Relaxed structures from a DFT study of these cases:
- the reaction Zr(py)* + pyridine(g) → Zr(py)2* (py = pyridine) at a top Zr atom (originally bonded to 6 F) on β-ZrF4(100)
- the reaction Zr(py)2* + 4 F* → Zr vacancy + ZrF4(py)2(g) (py = pyridine) at a top Zr atom (originally bonded to 6 F) on β-ZrF4(100)
- the reaction Zr* + 4 F* → Zr vacancy + ZrF4(g) at a top Zr atom (originally bonded to 6 F) on β-ZrF4(100)
- the reaction Zr* + 4 F* + 2 pyridine(g) → Zr vacancy + ZrF4(py)2(g) (py = pyridine) at a top Zr atom (originally bonded to 6 F) on β-ZrF4(100)
- the etch reaction ZrF4(s) + 2 pyridine(g) → ZrF4(py)2(g) (py = pyridine) of bulk ZrF4 (C2/c)
- a top Zr atom (originally bonded to 6 F) carrying 1 py (py = pyridine) on β-ZrF4(100)
- a top Zr atom (originally bonded to 6 F) carrying 2 py (py = pyridine) on β-ZrF4(100)

They can include metastable forms and reference structures, such as a clean host or a free molecule. Learned potentials proposed many of the starting structures, and made any amorphous part.

A slab (C10F128H10N2Zr32), relaxed in r2SCAN+rVV10 with the first 54 atoms held:
182
Lattice="12.5928 0 0 3.1541 12.1914 0 0 0 32.5" pbc="T T F"
F 8.293 0.229 6.013
F 3.203 1.425 6
F 3.574 6.325 6.014
F 11.076 7.521 6
F 10.513 4.226 6.604
F 6.764 6.041 6.618
F 5.794 10.322 6.604
F 14.638 12.137 6.618
F 1.495 4.386 6.896
F 9.369 10.482 6.896
F 5.878 0.895 7.079
F 13.751 6.991 7.079
F 4.005 3.724 7.285
F 11.879 9.819 7.285
Zr 4.113 1.719 7.613
Zr 2.83 5.574 7.57
Zr 11.987 7.815 7.613
Zr 10.704 11.67 7.57
F 10.845 2.102 8.087
F 6.126 8.197 8.088
F 8.74 5.354 8.188
F 4.021 11.45 8.188
F 11.486 5.972 8.32
F 6.767 12.068 8.32
F 4.787 5.819 8.4
F 12.66 11.915 8.4
Zr 11.532 0.152 8.48
Zr 10.416 4.125 8.471
Zr 6.812 6.248 8.48
Zr 5.697 10.221 8.471
F 7.436 0.999 9.049
F 2.662 2.151 9
F 2.717 7.094 9.049
F 10.536 8.247 9.001
F 0.376 1.393 9.327
F 5.309 2.244 9.284
F 8.855 3.015 9.265
F 12.305 3.808 9.312
F 6.688 4.335 9.289
F 8.249 7.488 9.327
F 13.182 8.34 9.285
F 4.135 9.111 9.265
F 7.586 9.904 9.312
F 14.561 10.431 9.289
F 2.225 4.56 9.396
F 10.1 10.656 9.396
F 10.72 0.757 10.428
Zr 7.088 2.545 10.386
Zr 1.327 2.974 10.4
F 10.132 5.055 10.414
F 6.001 6.853 10.428
Zr 2.369 8.641 10.386
Zr 9.201 9.069 10.4
F 5.413 11.15 10.414
F 6.206 0.955 11.445
F 9.717 7.283 11.444
F 1.832 1.198 11.46
F 8.641 1.645 11.491
F 3.094 3.339 11.5
F 8.028 4.056 11.458
F 14.098 7.047 11.452
F 3.923 7.739 11.481
F 10.951 9.44 11.505
F 13.483 9.582 11.53
F 3.306 10.155 11.455
F 8.664 10.749 11.531
F 12.281 2.461 11.567
F 5.621 3.467 11.563
F 13.401 4.636 11.556
F 7.577 8.549 11.569
Zr 9.385 5.392 12.335
Zr 4.663 11.484 12.344
F 12.212 0.099 12.37
Zr 10.612 1.464 12.368
F 10.288 3.484 12.389
F 7.498 6.195 12.366
Zr 5.882 7.56 12.371
F 5.584 9.582 12.353
F 12.957 11.787 12.74
F 5.095 5.678 12.756
F 11.391 5.668 12.784
F 6.664 11.779 12.796
F 2.699 5.184 13.138
F 12.473 7.877 13.112
F 10.56 11.259 13.145
F 4.606 1.785 13.18
Zr 4.291 3.813 13.177
Zr 13.404 5.992 13.174
Zr 12.185 9.91 13.166
Zr 8.683 12.077 13.154
F 1.485 0.642 14
F 6.92 1.258 13.953
F 9.305 1.793 13.978
F 8.606 4.343 14.013
F 9.397 6.756 13.959
F 2.162 7.347 14.021
F 4.563 7.895 13.961
F 14.094 9.729 14.018
F 8.381 10.113 14.008
F 3.932 10.415 13.985
F 11.814 1.853 14.105
F 2.653 2.844 14.069
F 6.221 3.659 14.067
F 13.104 4.071 14.085
F 7.085 7.959 14.076
F 10.583 8.924 14.092
F 4.899 0.154 15.102
Zr 7.813 2.727 15.098
F 4.171 4.614 15.124
F 12.691 6.338 15.109
Zr 8.861 8.398 15.122
Zr 3.097 8.864 15.148
F 12.067 10.73 15.104
Zr 0.968 2.289 15.179
F 9.591 3.229 16.071
F 4.88 9.217 16.126
F 8.268 0.977 16.218
F 2.674 1.455 16.214
F 6.05 2.211 16.165
F 8.055 6.744 16.178
F 3.507 7.036 16.202
F 9.751 10.019 16.227
F 1.903 3.863 16.318
F 10.449 7.554 16.286
F 13.953 8.357 16.259
F 15.261 10.519 16.274
F 0.308 0.75 16.446
F 12.154 3.13 16.436
F 7.373 4.212 16.535
F 7.458 9.133 16.45
Zr 4.525 1.12 17.045
Zr 3.349 5.148 17.041
Zr 11.225 11.237 17.026
Zr 12.381 7.249 17.05
F 11.496 5.386 17.211
F 6.845 11.446 17.221
F 5.393 5.725 17.256
F 11.944 9.29 17.336
F 13.23 11.694 17.325
F 6.255 0.009 17.404
F 4.135 3.218 17.371
F 14.09 6.065 17.405
Zr 10.631 3.565 17.887
Zr 7.328 5.749 17.898
Zr 6.023 9.557 17.932
F 4.54 10.994 18.015
Zr 15.177 11.774 18.072
F 11.267 1.591 18.171
F 9.265 5.286 18.204
F 7.163 7.667 18.47
H 0.896 2.506 18.644
F 9.018 2.803 18.623
F 4.691 8.366 18.614
F 14.918 10.005 18.765
F 4.403 1.159 18.933
F 3.402 5.179 18.935
F 12.264 7.27 18.937
F 11.171 11.201 18.92
C 1.273 1.945 19.488
F 11.564 3.924 19.523
N 0.846 0.68 19.604
F 6.853 4.99 19.56
F 6.734 10.132 19.604
H 13.371 10.002 20.119
H 2.465 3.546 20.247
N 13.911 11.993 20.163
H 11.17 1.817 20.414
C 2.145 2.524 20.393
C 4.462 12.129 20.624
C 13.26 10.929 20.66
H 4.113 11.103 20.673
C 10.63 0.972 20.813
C 2.609 1.756 21.449
C 2.188 0.439 21.562
C 12.473 10.997 21.798
C 9.856 1.121 21.948
H 11.964 10.105 22.137
H 3.307 2.175 22.162
H 9.786 2.094 22.414
H 5.697 11.985 22.354
C 9.183 0.017 22.453
H 8.562 0.103 23.336

A slab (C10F128H10N2Zr32), relaxed in r2SCAN+rVV10 with the first 54 atoms held:
182
Lattice="12.5928 0 0 3.1541 12.1914 0 0 0 32.5" pbc="T T F"
F 8.293 0.229 6.013
F 3.203 1.425 6
F 3.574 6.325 6.014
F 11.076 7.521 6
F 10.513 4.226 6.604
F 6.764 6.041 6.618
F 5.794 10.322 6.604
F 14.638 12.137 6.618
F 1.495 4.386 6.896
F 9.369 10.482 6.896
F 5.878 0.895 7.079
F 13.751 6.991 7.079
F 4.005 3.724 7.285
F 11.879 9.819 7.285
Zr 4.113 1.719 7.613
Zr 2.83 5.574 7.57
Zr 11.987 7.815 7.613
Zr 10.704 11.67 7.57
F 10.845 2.102 8.087
F 6.126 8.197 8.088
F 8.74 5.354 8.188
F 4.021 11.45 8.188
F 11.486 5.972 8.32
F 6.767 12.068 8.32
F 4.787 5.819 8.4
F 12.66 11.915 8.4
Zr 11.532 0.152 8.48
Zr 10.416 4.125 8.471
Zr 6.812 6.248 8.48
Zr 5.697 10.221 8.471
F 7.436 0.999 9.049
F 2.662 2.151 9
F 2.717 7.094 9.049
F 10.536 8.247 9.001
F 0.376 1.393 9.327
F 5.309 2.244 9.284
F 8.855 3.015 9.265
F 12.305 3.808 9.312
F 6.688 4.335 9.289
F 8.249 7.488 9.327
F 13.182 8.34 9.285
F 4.135 9.111 9.265
F 7.586 9.904 9.312
F 14.561 10.431 9.289
F 2.225 4.56 9.396
F 10.1 10.656 9.396
F 10.72 0.757 10.428
Zr 7.088 2.545 10.386
Zr 1.327 2.974 10.4
F 10.132 5.055 10.414
F 6.001 6.853 10.428
Zr 2.369 8.641 10.386
Zr 9.201 9.069 10.4
F 5.413 11.15 10.414
F 14.083 7.042 11.441
F 9.706 7.285 11.433
F 6.221 0.965 11.478
F 1.832 1.189 11.462
F 8.642 1.642 11.476
F 3.089 3.335 11.496
F 5.611 3.473 11.543
F 8.018 4.06 11.468
F 13.385 4.64 11.541
F 3.916 7.741 11.488
F 7.562 8.555 11.546
F 10.958 9.43 11.503
F 13.482 9.573 11.534
F 3.301 10.156 11.469
F 12.285 2.458 11.558
F 8.681 10.741 11.563
Zr 9.377 5.399 12.343
F 12.219 0.103 12.392
Zr 10.605 1.472 12.367
F 10.286 3.491 12.359
F 7.485 6.196 12.384
Zr 5.893 7.561 12.363
F 5.569 9.582 12.362
Zr 4.667 11.484 12.352
F 5.083 5.681 12.746
F 11.379 5.67 12.78
F 6.673 11.778 12.804
F 12.974 11.782 12.75
F 2.683 5.153 13.146
Zr 13.386 5.971 13.15
F 12.47 7.873 13.137
F 10.582 11.283 13.128
F 4.624 1.785 13.186
Zr 4.308 3.808 13.17
Zr 12.175 9.911 13.16
Zr 8.696 12.09 13.193
F 9.279 1.821 13.948
F 9.385 6.81 13.935
F 1.499 0.631 14.006
F 2.654 2.807 14.035
F 6.268 3.642 14.034
F 8.664 4.37 14.038
F 2.166 7.316 13.955
F 4.574 7.865 13.965
F 7.091 8.044 14.037
F 14.108 9.715 14.01
F 3.941 10.393 14.034
F 6.896 1.221 14.083
F 11.81 1.916 14.067
F 13.094 4.053 14.063
F 10.573 8.958 14.101
F 8.397 10.177 14.069
Zr 0.98 2.306 15.148
F 4.193 4.539 15.106
F 12.68 6.279 15.096
Zr 3.069 8.778 15.076
F 12.1 10.728 15.1
F 4.822 0.189 15.16
Zr 7.848 2.776 15.159
Zr 8.85 8.427 15.163
F 9.677 3.168 16.092
F 7.966 6.795 16.084
F 12.655 0.717 16.177
F 8.359 0.982 16.219
F 6.075 2.284 16.234
F 1.943 3.858 16.246
F 3.49 6.978 16.163
F 13.925 8.268 16.197
F 4.786 9.092 16.195
F 2.66 1.43 16.285
F 10.438 7.528 16.259
F 9.787 10.027 16.279
F 15.222 10.333 16.365
F 12.239 3.099 16.544
F 7.473 4.282 16.517
F 7.401 9.199 16.461
Zr 3.39 5.115 17.047
Zr 12.35 7.175 17.039
Zr 11.317 11.244 17.032
Zr 4.592 1.155 17.082
F 5.4 5.546 17.196
F 4.822 11.484 17.227
F 11.423 5.365 17.29
F 11.98 9.253 17.324
F 13.381 11.639 17.301
F 6.377 0.072 17.382
F 4.085 3.179 17.432
F 14.081 6.013 17.365
F 7.164 11.389 17.524
Zr 5.899 9.778 17.83
Zr 15.433 11.731 17.881
Zr 10.653 3.434 17.958
Zr 7.368 5.952 17.955
F 6.03 7.754 18.148
F 11.544 1.416 18.297
F 9.166 4.886 18.273
H 1.148 2.256 18.562
F 8.493 7.364 18.617
F 3.832 9.925 18.632
F 9.226 2.352 18.658
F 3.375 5.228 18.943
F 12.409 7.269 18.935
F 11.326 11.229 18.926
F 4.585 1.223 18.977
H 14.303 9.158 19.292
C 1.465 1.731 19.454
F 11.654 3.795 19.545
N 1.037 0.462 19.592
F 6.721 5.202 19.571
F 6.348 9.974 19.663
N 14.238 11.167 19.793
C 13.879 9.885 19.974
H 2.584 3.378 20.218
H 10.864 0.934 20.418
C 2.257 2.361 20.392
C 13.73 12.102 20.614
C 4.559 11.974 20.691
H 4.211 10.953 20.763
C 13.014 9.491 20.976
H 12.739 8.449 21.052
C 2.632 1.654 21.524
C 12.869 11.782 21.645
C 2.198 0.345 21.673
C 12.502 10.457 21.829
H 9.326 0.38 22.273
H 3.264 2.115 22.272
H 5.631 11.941 22.531
H 11.812 10.181 22.617

A slab (C10F128H10N2Zr32), relaxed in r2SCAN+rVV10 with the first 54 atoms held:
182
Lattice="12.5928 0 0 3.1541 12.1914 0 0 0 32.5" pbc="T T F"
F 8.293 0.229 6.013
F 3.203 1.425 6
F 3.574 6.325 6.014
F 11.076 7.521 6
F 10.513 4.226 6.604
F 6.764 6.041 6.618
F 5.794 10.322 6.604
F 14.638 12.137 6.618
F 1.495 4.386 6.896
F 9.369 10.482 6.896
F 5.878 0.895 7.079
F 13.751 6.991 7.079
F 4.005 3.724 7.285
F 11.879 9.819 7.285
Zr 4.113 1.719 7.613
Zr 2.83 5.574 7.57
Zr 11.987 7.815 7.613
Zr 10.704 11.67 7.57
F 10.845 2.102 8.087
F 6.126 8.197 8.088
F 8.74 5.354 8.188
F 4.021 11.45 8.188
F 11.486 5.972 8.32
F 6.767 12.068 8.32
F 4.787 5.819 8.4
F 12.66 11.915 8.4
Zr 11.532 0.152 8.48
Zr 10.416 4.125 8.471
Zr 6.812 6.248 8.48
Zr 5.697 10.221 8.471
F 7.436 0.999 9.049
F 2.662 2.151 9
F 2.717 7.094 9.049
F 10.536 8.247 9.001
F 0.376 1.393 9.327
F 5.309 2.244 9.284
F 8.855 3.015 9.265
F 12.305 3.808 9.312
F 6.688 4.335 9.289
F 8.249 7.488 9.327
F 13.182 8.34 9.285
F 4.135 9.111 9.265
F 7.586 9.904 9.312
F 14.561 10.431 9.289
F 2.225 4.56 9.396
F 10.1 10.656 9.396
F 10.72 0.757 10.428
Zr 7.088 2.545 10.386
Zr 1.327 2.974 10.4
F 10.132 5.055 10.414
F 6.001 6.853 10.428
Zr 2.369 8.641 10.386
Zr 9.201 9.069 10.4
F 5.413 11.15 10.414
F 14.086 7.054 11.448
F 9.707 7.288 11.444
F 6.226 0.961 11.459
F 1.831 1.196 11.457
F 8.649 1.649 11.483
F 3.097 3.334 11.491
F 8.03 4.055 11.457
F 13.4 4.644 11.537
F 3.918 7.735 11.491
F 10.965 9.436 11.496
F 13.49 9.578 11.542
F 3.306 10.148 11.467
F 8.676 10.75 11.535
F 12.28 2.464 11.57
F 5.623 3.48 11.556
F 7.56 8.56 11.556
Zr 9.383 5.389 12.339
Zr 4.662 11.486 12.346
F 12.215 0.099 12.359
Zr 10.61 1.466 12.37
F 10.294 3.49 12.407
F 7.496 6.199 12.362
Zr 5.877 7.563 12.371
F 5.568 9.586 12.373
F 12.969 11.785 12.745
F 5.098 5.684 12.766
F 11.398 5.686 12.765
F 6.666 11.778 12.774
F 4.609 1.781 13.148
F 2.7 5.178 13.115
F 10.572 11.27 13.133
Zr 4.295 3.808 13.165
Zr 13.413 5.984 13.164
F 12.497 7.886 13.163
Zr 12.187 9.916 13.165
Zr 8.68 12.079 13.162
F 9.398 6.751 13.946
F 1.494 0.647 13.989
F 6.889 1.221 14.029
F 9.272 1.784 13.964
F 13.103 4.027 14.029
F 8.591 4.338 14.012
F 2.189 7.348 14.007
F 4.579 7.916 13.994
F 7.095 7.993 14.045
F 10.561 8.929 14.039
F 14.11 9.758 14.043
F 8.386 10.145 14.012
F 3.922 10.442 14.032
F 11.796 1.821 14.112
F 2.676 2.84 14.073
F 6.211 3.629 14.081
F 4.798 0.17 15.1
Zr 7.819 2.722 15.131
F 4.171 4.65 15.091
F 12.732 6.267 15.1
Zr 8.866 8.407 15.096
F 12.072 10.712 15.115
Zr 0.962 2.282 15.173
Zr 3.086 8.878 15.157
F 9.622 3.199 16.044
F 8.012 6.783 16.113
F 2.641 1.492 16.229
F 6.053 2.214 16.214
F 3.496 7.076 16.233
F 10.452 7.531 16.219
F 13.901 8.3 16.204
F 4.865 9.268 16.188
F 9.787 9.972 16.217
F 8.279 0.959 16.252
F 1.904 3.922 16.253
F 0.302 0.67 16.431
F 12.18 3.104 16.423
F 7.449 9.23 16.386
F 15.227 10.37 16.502
F 7.435 4.215 16.554
Zr 4.502 1.121 17.044
Zr 3.377 5.157 16.995
Zr 12.347 7.191 17.022
Zr 11.239 11.213 17.048
F 11.444 5.337 17.084
F 5.455 5.702 17.086
F 6.644 11.497 17.306
F 9.351 12.126 17.309
F 4.109 3.227 17.353
F 11.946 9.253 17.356
F 14.095 6.054 17.466
F 13.229 11.68 17.457
Zr 10.609 3.553 17.898
Zr 7.329 5.818 17.88
Zr 6.105 9.507 17.942
F 11.251 1.61 18.12
F 9.243 5.3 18.194
Zr 15.23 11.838 18.183
H 0.883 2.707 18.268
F 7.501 7.758 18.419
F 4.343 10.609 18.384
F 5.052 7.987 18.503
H 3.098 8.512 18.506
F 8.977 2.817 18.601
F 4.513 1.184 18.928
F 3.603 5.318 18.872
F 12.038 7.138 18.883
F 11.053 11.181 18.93
C 1.352 2.257 19.129
N 1.247 0.929 19.241
C 2.355 8.668 19.27
N 14.339 9.861 19.284
F 11.574 4.022 19.471
F 6.743 5.152 19.541
F 6.782 10.081 19.619
H 2.004 4.118 19.94
F 11.603 0.036 19.998
C 1.992 3.047 20.067
H 2.669 6.763 20.163
C 2.106 7.682 20.21
C 13.383 10.061 20.209
H 12.9 11.023 20.206
C 1.822 0.347 20.308
H 4.865 11.469 20.399
C 13.036 9.106 21.146
C 2.597 2.437 21.152
C 13.727 7.906 21.171
C 2.518 1.058 21.265
H 12.244 9.323 21.849
H 3.121 3.026 21.894
H 13.498 7.15 21.912
H 2.98 0.527 22.086

A slab (C10F128H10N2Zr32), relaxed in r2SCAN+rVV10 with the first 54 atoms held:
182
Lattice="12.5928 0 0 3.1541 12.1914 0 0 0 32.5" pbc="T T F"
F 8.293 0.229 6.013
F 3.203 1.425 6
F 3.574 6.325 6.014
F 11.076 7.521 6
F 10.513 4.226 6.604
F 6.764 6.041 6.618
F 5.794 10.322 6.604
F 14.638 12.137 6.618
F 1.495 4.386 6.896
F 9.369 10.482 6.896
F 5.878 0.895 7.079
F 13.751 6.991 7.079
F 4.005 3.724 7.285
F 11.879 9.819 7.285
Zr 4.113 1.719 7.613
Zr 2.83 5.574 7.57
Zr 11.987 7.815 7.613
Zr 10.704 11.67 7.57
F 10.845 2.102 8.087
F 6.126 8.197 8.088
F 8.74 5.354 8.188
F 4.021 11.45 8.188
F 11.486 5.972 8.32
F 6.767 12.068 8.32
F 4.787 5.819 8.4
F 12.66 11.915 8.4
Zr 11.532 0.152 8.48
Zr 10.416 4.125 8.471
Zr 6.812 6.248 8.48
Zr 5.697 10.221 8.471
F 7.436 0.999 9.049
F 2.662 2.151 9
F 2.717 7.094 9.049
F 10.536 8.247 9.001
F 0.376 1.393 9.327
F 5.309 2.244 9.284
F 8.855 3.015 9.265
F 12.305 3.808 9.312
F 6.688 4.335 9.289
F 8.249 7.488 9.327
F 13.182 8.34 9.285
F 4.135 9.111 9.265
F 7.586 9.904 9.312
F 14.561 10.431 9.289
F 2.225 4.56 9.396
F 10.1 10.656 9.396
F 10.72 0.757 10.428
Zr 7.088 2.545 10.386
Zr 1.327 2.974 10.4
F 10.132 5.055 10.414
F 6.001 6.853 10.428
Zr 2.369 8.641 10.386
Zr 9.201 9.069 10.4
F 5.413 11.15 10.414
F 6.215 0.952 11.437
F 9.707 7.291 11.448
F 1.827 1.193 11.46
F 8.644 1.649 11.492
F 3.084 3.334 11.513
F 8.03 4.059 11.454
F 13.397 4.647 11.538
F 14.086 7.053 11.453
F 3.921 7.737 11.483
F 10.979 9.429 11.469
F 3.312 10.151 11.46
F 8.665 10.74 11.532
F 12.28 2.467 11.567
F 5.621 3.475 11.561
F 7.555 8.559 11.56
F 13.504 9.574 11.553
Zr 9.382 5.393 12.336
F 12.218 0.103 12.358
Zr 10.616 1.466 12.371
F 10.292 3.489 12.399
F 7.492 6.199 12.362
Zr 5.875 7.56 12.369
F 5.567 9.589 12.399
Zr 4.662 11.487 12.352
F 12.973 11.781 12.745
F 5.093 5.681 12.762
F 11.394 5.681 12.773
F 6.667 11.787 12.774
F 4.613 1.785 13.139
F 2.699 5.171 13.135
Zr 12.175 9.908 13.148
F 10.565 11.275 13.082
Zr 8.685 12.087 13.145
Zr 4.294 3.811 13.189
Zr 13.411 5.975 13.165
F 12.488 7.881 13.172
F 1.499 0.639 14.008
F 6.916 1.242 13.988
F 9.301 1.789 13.974
F 13.125 4.019 14.042
F 8.595 4.34 14.002
F 9.377 6.744 13.958
F 2.18 7.344 14.001
F 4.559 7.896 13.975
F 10.514 8.929 13.991
F 8.361 10.163 14.027
F 3.866 10.446 14.021
F 11.812 1.829 14.11
F 2.7 2.826 14.125
F 6.214 3.643 14.076
F 7.082 7.98 14.065
F 14.089 9.757 14.088
F 4.858 0.209 15.09
Zr 7.833 2.732 15.11
F 4.176 4.653 15.128
F 12.717 6.25 15.097
Zr 8.85 8.416 15.102
F 11.996 10.694 15.055
Zr 0.963 2.272 15.207
Zr 3.091 8.855 15.156
F 4.926 9.324 16.037
F 9.612 3.244 16.054
F 8.288 0.994 16.236
F 6.078 2.244 16.192
F 8.052 6.787 16.18
F 3.508 7.069 16.229
F 10.462 7.547 16.197
F 13.889 8.283 16.176
F 9.777 9.993 16.219
F 2.645 1.459 16.28
F 1.907 3.896 16.3
F 0.257 0.685 16.441
F 12.182 3.117 16.441
F 7.463 9.181 16.439
F 7.403 4.249 16.522
F 2.694 10.21 16.691
Zr 4.558 1.142 17.025
Zr 3.346 5.157 17.05
Zr 12.344 7.198 16.999
Zr 11.258 11.228 17.013
F 11.45 5.353 17.118
F 13.293 11.609 17.056
F 6.844 11.483 17.22
F 5.394 5.712 17.253
F 11.96 9.251 17.324
F 4.129 3.225 17.368
F 14.083 6.079 17.439
F 9.421 12.184 17.351
Zr 10.62 3.565 17.9
Zr 7.334 5.776 17.902
Zr 6.002 9.616 17.876
F 11.145 1.592 18.062
F 4.557 11.137 18.129
F 9.275 5.357 18.222
Zr 15.096 11.799 18.16
F 7.106 7.699 18.435
F 4.637 8.377 18.422
H 2.06 1.174 18.611
F 8.961 2.902 18.62
F 4.5 1.183 18.919
F 3.411 5.193 18.946
F 12.141 7.19 18.888
F 11.222 11.171 18.889
H 13.675 9.174 19.03
C 1.581 1.498 19.523
F 11.652 3.92 19.466
F 13.723 11.829 19.507
F 6.833 5.058 19.574
F 6.715 10.103 19.575
C 14.512 9.051 19.708
N 2.826 10.036 19.722
N 0.405 0.914 19.796
H 3.11 2.882 20.076
C 2.161 2.443 20.349
H 13.869 7.154 20.438
C 14.61 7.936 20.522
C 3.825 9.974 20.609
H 4.542 10.784 20.593
C 12.358 1.257 20.927
H 11.404 0.775 21.092
C 3.071 7.864 21.421
C 1.498 2.792 21.516
C 3.975 8.912 21.483
C 12.881 2.181 21.811
H 3.184 7 22.065
H 1.921 3.531 22.184
H 4.809 8.906 22.171
H 12.327 2.428 22.706
